Relaxed structures: CsAu2P

Films of CsAu2P with (010) faces were cut to different thicknesses. Each has the bulk's composition, and bare surfaces. Indices refer to the conventional cell of the ordered crystal (Cmcm). The in-plane lattice was held at the bulk's, and all atoms relaxed.

CsAu2P (Cmcm), relaxed in PBEsol (GPAW):
{"group": "Cmcm", "cell": {"a": 4.566, "b": 14.445, "c": 7.504}, "sites": [["Au", "4a", 0, 0, 0], ["Au", "4c", 0, 0.3622, 0.25], ["Cs", "4c", 0, 0.3544, 0.75], ["P", "4c", 0, 0.099, 0.75]]}

The (010) surface of CsAu2P (Cmcm), 7.2 Å film, relaxed in HSE06 (VASP):
8
Lattice="7.6491 0 0 0 4.5842 0 0 0 17.2293" pbc="T T F"
Cs 5.737 0 6.596
Au 1.912 0 6.665
P 1.912 2.292 7.207
Au 0 2.292 8.615
Au 3.825 2.292 8.615
P 5.737 2.292 10.022
Cs 1.912 0 10.633
Au 5.737 0 10.564

The (010) surface of CsAu2P (Cmcm), 7.2 Å film, relaxed in PBEsol (GPAW):
8
Lattice="7.5044 0 0 0 4.5659 0 0 0 17.2293" pbc="T T F"
Au 1.876 0 6.627
Cs 5.628 0 6.68
P 1.876 2.283 7.166
Au 0 2.283 8.615
Au 3.752 2.283 8.615
P 5.628 2.283 10.063
Cs 1.876 0 10.55
Au 5.628 0 10.602

The (010) surface of CsAu2P (Cmcm), 7.2 Å film, relaxed in r2SCAN (VASP):
8
Lattice="7.5468 0 0 0 4.5651 0 0 0 17.2293" pbc="T T F"
Au 1.887 0 6.634
Cs 5.66 0 6.593
P 1.887 2.283 7.179
Au 0 2.283 8.615
Au 3.773 2.283 8.615
P 5.66 2.283 10.05
Cs 1.887 0 10.637
Au 5.66 0 10.595

The (010) surface of CsAu2P (Cmcm), 14.4 Å film, relaxed in PBEsol (GPAW):
16
Lattice="7.5044 0 0 0 4.5659 0 0 0 24.4424" pbc="T T F"
Au 1.876 0 6.621
Cs 5.628 0 6.673
P 1.876 2.283 7.149
Au 0.02 2.283 8.61
Au 3.733 2.283 8.61
P 5.628 2.283 10.03
Au 5.628 0 10.6
Cs 1.876 0 10.713
Cs 5.628 2.283 13.729
Au 1.876 2.283 13.843
P 1.876 0 14.412
Au 3.772 0 15.833
Au 7.485 0 15.833
P 5.628 0 17.293
Cs 1.876 2.283 17.77
Au 5.628 2.283 17.822

The (010) surface of CsAu2P (Cmcm), 21.6 Å film, relaxed in HSE06 (VASP):
24
Lattice="7.6491 0 0 0 4.5842 0 0 0 31.6555" pbc="T T F"
Cs 5.737 0 6.414
Au 1.912 0 6.495
P 1.912 2.292 7.027
Au 0.018 2.292 8.445
Au 3.806 2.292 8.445
P 5.737 2.292 9.828
Au 5.737 0 10.385
Cs 1.912 0 10.655
Cs 5.737 2.292 13.614
Au 1.912 2.292 13.89
P 1.912 0 14.436
Au 0 0 15.828
Au 3.825 0 15.828
P 5.737 0 17.219
Au 5.737 2.292 17.766
Cs 1.912 2.292 18.042
Cs 5.737 0 21
Au 1.912 0 21.27
P 1.912 2.292 21.827
Au 3.843 2.292 23.21
Au 7.631 2.292 23.21
P 5.737 2.292 24.629
Cs 1.912 0 25.242
Au 5.737 0 25.16

The (010) surface of CsAu2P (Cmcm), 21.6 Å film, relaxed in PBEsol (GPAW):
24
Lattice="7.5044 0 0 0 4.5659 0 0 0 31.6555" pbc="T T F"
Au 1.876 0 6.615
Cs 5.628 0 6.667
P 1.876 2.283 7.143
Au 0.019 2.283 8.603
Au 3.733 2.283 8.603
P 5.628 2.283 10.024
Au 5.628 0 10.593
Cs 1.876 0 10.706
Cs 5.628 2.283 13.723
Au 1.876 2.283 13.838
P 1.876 0 14.397
Au 0 0 15.828
Au 3.752 0 15.828
P 5.628 0 17.258
Au 5.628 2.283 17.818
Cs 1.876 2.283 17.932
Cs 5.628 0 20.95
Au 1.876 0 21.062
P 1.876 2.283 21.632
Au 3.772 2.283 23.052
Au 7.485 2.283 23.052
P 5.628 2.283 24.513
Cs 1.876 0 24.989
Au 5.628 0 25.041

The (010) surface of CsAu2P (Cmcm), 21.6 Å film, relaxed in r2SCAN (VASP):
24
Lattice="7.5468 0 0 0 4.5651 0 0 0 31.6555" pbc="T T F"
Au 1.887 0 6.504
Cs 5.66 0 6.459
P 1.887 2.283 7.041
Au 0.016 2.283 8.485
Au 3.757 2.283 8.485
P 5.66 2.283 9.895
Au 5.66 0 10.468
Cs 1.887 0 10.658
Cs 5.66 2.283 13.653
Au 1.887 2.283 13.844
P 1.887 0 14.41
Au 0 0 15.828
Au 3.773 0 15.828
P 5.66 0 17.246
Au 5.66 2.283 17.812
Cs 1.887 2.283 18.002
Cs 5.66 0 20.997
Au 1.887 0 21.188
P 1.887 2.283 21.76
Au 3.789 2.283 23.171
Au 7.531 2.283 23.171
P 5.66 2.283 24.614
Cs 1.887 0 25.196
Au 5.66 0 25.151
